Relaxed structures from a DFT study of the reaction SiH2CH3* → SiH* + CH4(g) (elimination from an adsorbed fragment; the group's CH3 leaves with one of its own H atoms) at the two atoms of one dimer (Ge-SiH2CH3 and Ge-H) on otherwise H-covered Si(001)-2×1

They can include metastable forms and reference structures, such as a clean host or a free molecule. Learned potentials proposed many of the starting structures, and made any amorphous part.

A slab (CGe2H52Si111), relaxed in r2SCAN+rVV10 with the first 64 atoms held:
166
Lattice="15.3748 0 0 0 15.3748 0 0 0 27.5" pbc="T T F"
H 1.922 0.789 6
H 5.766 0.789 6
H 9.609 0.789 6
H 13.453 0.789 6
H 1.922 3.055 6
H 5.766 3.055 6
H 9.609 3.055 6
H 13.453 3.055 6
H 1.922 4.633 6
H 5.766 4.633 6
H 9.609 4.633 6
H 13.453 4.633 6
H 1.922 6.899 6
H 5.766 6.899 6
H 9.609 6.899 6
H 13.453 6.899 6
H 1.922 8.476 6
H 5.766 8.476 6
H 9.609 8.476 6
H 13.453 8.476 6
H 1.922 10.742 6
H 5.766 10.742 6
H 9.609 10.742 6
H 13.453 10.742 6
H 1.922 12.32 6
H 5.766 12.32 6
H 9.609 12.32 6
H 13.453 12.32 6
H 1.922 14.586 6
H 5.766 14.586 6
H 9.609 14.586 6
H 13.453 14.586 6
Si 1.922 1.922 6.968
Si 5.766 1.922 6.968
Si 9.609 1.922 6.968
Si 13.453 1.922 6.968
Si 1.922 5.766 6.968
Si 5.766 5.766 6.968
Si 9.609 5.766 6.968
Si 13.453 5.766 6.968
Si 1.922 9.609 6.968
Si 5.766 9.609 6.968
Si 9.609 9.609 6.968
Si 13.453 9.609 6.968
Si 1.922 13.453 6.968
Si 5.766 13.453 6.968
Si 9.609 13.453 6.968
Si 13.453 13.453 6.968
Si 0 1.922 8.327
Si 3.844 1.922 8.327
Si 7.687 1.922 8.327
Si 11.531 1.922 8.327
Si 0 5.766 8.327
Si 3.844 5.766 8.327
Si 7.687 5.766 8.327
Si 11.531 5.766 8.327
Si 0 9.609 8.327
Si 3.844 9.609 8.327
Si 7.687 9.609 8.327
Si 11.531 9.609 8.327
Si 0 13.453 8.327
Si 3.844 13.453 8.327
Si 7.687 13.453 8.327
Si 11.531 13.453 8.327
Si 3.876 0 9.684
Si 7.654 0 9.683
Si 11.564 0 9.684
Si 15.342 0 9.684
Si 3.875 3.843 9.683
Si 7.655 3.843 9.684
Si 11.564 3.843 9.683
Si 15.342 3.843 9.684
Si 3.877 7.687 9.684
Si 7.656 7.687 9.686
Si 11.563 7.687 9.685
Si 15.341 7.687 9.686
Si 3.875 11.532 9.683
Si 7.655 11.531 9.684
Si 11.564 11.532 9.683
Si 15.342 11.531 9.684
Si 1.922 0 10.958
Si 9.609 0 10.957
Si 1.922 3.844 10.958
Si 9.61 3.843 10.958
Si 1.922 7.687 10.959
Si 9.61 7.687 10.963
Si 1.922 11.531 10.958
Si 9.61 11.532 10.958
Si 5.764 0 11.125
Si 13.453 0 11.126
Si 5.764 3.842 11.123
Si 13.454 3.842 11.125
Si 5.766 7.687 11.127
Si 13.451 7.687 11.129
Si 5.764 11.533 11.123
Si 13.454 11.532 11.125
Si 1.922 1.922 12.274
Si 9.608 1.921 12.273
Si 1.923 5.765 12.275
Si 9.61 5.763 12.276
Si 1.923 9.609 12.275
Si 9.61 9.612 12.276
Si 1.922 13.453 12.274
Si 9.608 13.454 12.273
Si 5.764 1.921 12.526
Si 13.453 1.921 12.528
Si 5.764 5.761 12.524
Si 13.453 5.762 12.528
Si 5.764 9.613 12.524
Si 13.454 9.612 12.528
Si 5.764 13.454 12.526
Si 13.453 13.453 12.528
Si 0.109 1.922 13.768
Si 3.734 1.922 13.767
Si 7.795 1.918 13.765
Si 11.421 1.916 13.766
Si 11.422 5.742 13.767
Si 0.11 5.765 13.768
Si 3.736 5.765 13.769
Si 7.794 5.751 13.757
Si 0.11 9.61 13.768
Si 3.736 9.61 13.769
Si 7.794 9.624 13.757
Si 11.423 9.633 13.767
Si 0.109 13.453 13.768
Si 3.734 13.453 13.768
Si 7.795 13.457 13.765
Si 11.421 13.458 13.766
Si 0.718 0 14.987
Si 3.126 0 14.987
Si 8.403 0 14.986
Si 10.811 0 14.987
Si 0.719 3.843 14.988
Si 3.127 3.843 14.988
Si 8.4 3.837 14.985
Si 10.809 3.831 14.989
Si 0.719 7.687 14.987
Si 3.128 7.687 14.988
Ge 10.832 7.687 15.029
Si 0.719 11.531 14.988
Si 3.128 11.531 14.988
Si 8.4 11.538 14.985
Si 10.808 11.544 14.989
Ge 8.33 7.688 15.06
H 0.183 0 16.381
H 3.661 0 16.381
H 7.867 -0.001 16.38
H 11.348 0 16.38
H 0.183 3.843 16.381
H 3.663 3.843 16.382
H 7.865 3.838 16.38
H 11.344 3.834 16.383
H 0.184 7.687 16.381
H 3.661 7.687 16.383
H 0.183 11.531 16.382
H 3.664 11.532 16.382
H 7.865 11.535 16.38
H 11.343 11.541 16.384
H 11.408 7.688 16.456
Si 7.363 7.685 17.238
H 6.468 8.87 17.343
H 6.519 6.465 17.362
H 9.335 6.859 18.488
H 9.287 8.623 18.485
C 8.674 7.724 18.571
H 8.218 7.713 19.562

A slab (Ge2H48Si111), relaxed in r2SCAN+rVV10 with the first 64 atoms held:
161
Lattice="15.3748 0 0 0 15.3748 0 0 0 27.5" pbc="T T F"
H 1.922 0.789 6
H 5.766 0.789 6
H 9.609 0.789 6
H 13.453 0.789 6
H 1.922 3.055 6
H 5.766 3.055 6
H 9.609 3.055 6
H 13.453 3.055 6
H 1.922 4.633 6
H 5.766 4.633 6
H 9.609 4.633 6
H 13.453 4.633 6
H 1.922 6.899 6
H 5.766 6.899 6
H 9.609 6.899 6
H 13.453 6.899 6
H 1.922 8.476 6
H 5.766 8.476 6
H 9.609 8.476 6
H 13.453 8.476 6
H 1.922 10.742 6
H 5.766 10.742 6
H 9.609 10.742 6
H 13.453 10.742 6
H 1.922 12.32 6
H 5.766 12.32 6
H 9.609 12.32 6
H 13.453 12.32 6
H 1.922 14.586 6
H 5.766 14.586 6
H 9.609 14.586 6
H 13.453 14.586 6
Si 1.922 1.922 6.968
Si 5.766 1.922 6.968
Si 9.609 1.922 6.968
Si 13.453 1.922 6.968
Si 1.922 5.766 6.968
Si 5.766 5.766 6.968
Si 9.609 5.766 6.968
Si 13.453 5.766 6.968
Si 1.922 9.609 6.968
Si 5.766 9.609 6.968
Si 9.609 9.609 6.968
Si 13.453 9.609 6.968
Si 1.922 13.453 6.968
Si 5.766 13.453 6.968
Si 9.609 13.453 6.968
Si 13.453 13.453 6.968
Si 0 1.922 8.327
Si 3.844 1.922 8.327
Si 7.687 1.922 8.327
Si 11.531 1.922 8.327
Si 0 5.766 8.327
Si 3.844 5.766 8.327
Si 7.687 5.766 8.327
Si 11.531 5.766 8.327
Si 0 9.609 8.327
Si 3.844 9.609 8.327
Si 7.687 9.609 8.327
Si 11.531 9.609 8.327
Si 0 13.453 8.327
Si 3.844 13.453 8.327
Si 7.687 13.453 8.327
Si 11.531 13.453 8.327
Si 7.654 -0.001 9.68
Si 15.346 0 9.683
Si 3.869 3.843 9.681
Si 7.655 3.847 9.689
Si 15.339 3.844 9.684
Si 11.547 3.853 9.698
Si 3.875 7.685 9.685
Si 7.656 7.685 9.69
Si 11.555 7.68 9.696
Si 15.34 7.686 9.687
Si 3.878 11.532 9.681
Si 7.658 11.531 9.682
Si 11.574 11.534 9.676
Si 15.352 11.534 9.678
Si 3.874 15.373 9.679
Si 11.574 15.372 9.676
Si 9.621 11.539 10.944
Si 9.619 15.372 10.936
Si 1.924 0 10.958
Si 1.918 3.845 10.96
Si 9.591 3.878 10.997
Si 1.921 7.684 10.961
Si 9.6 7.677 10.988
Si 1.928 11.53 10.958
Si 13.459 0.001 11.122
Si 5.757 3.839 11.116
Si 13.449 3.843 11.124
Si 5.764 7.676 11.128
Si 13.45 7.684 11.131
Si 5.766 11.527 11.12
Si 13.465 11.541 11.111
Si 5.761 15.366 11.115
Si 9.625 1.914 12.246
Si 1.924 1.922 12.274
Si 1.922 5.764 12.281
Si 1.931 9.608 12.275
Si 9.636 9.623 12.259
Si 1.926 13.452 12.273
Si 9.616 13.458 12.262
Si 9.583 5.79 12.377
Si 5.753 1.912 12.507
Si 13.458 1.921 12.525
Si 5.748 5.75 12.529
Si 13.453 5.757 12.535
Si 5.756 9.604 12.518
Si 13.476 9.625 12.507
Si 5.765 13.448 12.522
Si 13.46 13.456 12.522
Si 7.8 1.875 13.701
Si 7.807 9.639 13.71
Si 11.458 9.659 13.742
Si 0.112 1.921 13.768
Si 3.736 1.922 13.768
Si 11.424 1.916 13.757
Si 11.436 5.748 13.805
Si 0.108 5.763 13.772
Si 3.731 5.765 13.782
Si 0.117 9.612 13.763
Si 3.737 9.605 13.776
Si 7.801 13.45 13.752
Si 0.114 13.453 13.767
Si 3.738 13.452 13.767
Si 11.427 13.466 13.756
Si 7.708 5.719 13.874
Si 0.721 -0.001 14.986
Si 3.129 -0.001 14.986
Si 10.812 0.003 14.979
Si 8.403 3.73 14.989
Si 0.72 3.841 14.99
Si 3.129 3.84 14.995
Si 10.811 3.816 15.002
Si 0.713 7.69 14.984
Si 3.121 7.686 14.999
Ge 10.933 7.736 15.041
Si 0.722 11.531 14.986
Si 3.131 11.531 14.989
Si 8.414 11.535 14.967
Si 10.822 11.553 14.978
Si 8.405 15.366 14.968
Ge 8.452 7.862 15.152
Si 7.03 6.384 16.229
H 3.665 -0.001 16.38
H 7.855 0.016 16.356
H 11.346 0.002 16.373
H 7.869 3.512 16.36
H 0.18 3.837 16.383
H 3.662 3.834 16.389
H 11.333 3.789 16.4
H 0.17 7.695 16.375
H 3.638 7.694 16.398
H 0.184 11.529 16.379
H 3.665 11.535 16.382
H 7.869 11.517 16.357
H 11.357 11.547 16.372
H 0.185 15.372 16.38
H 11.519 7.755 16.461
H 8.218 5.761 16.94
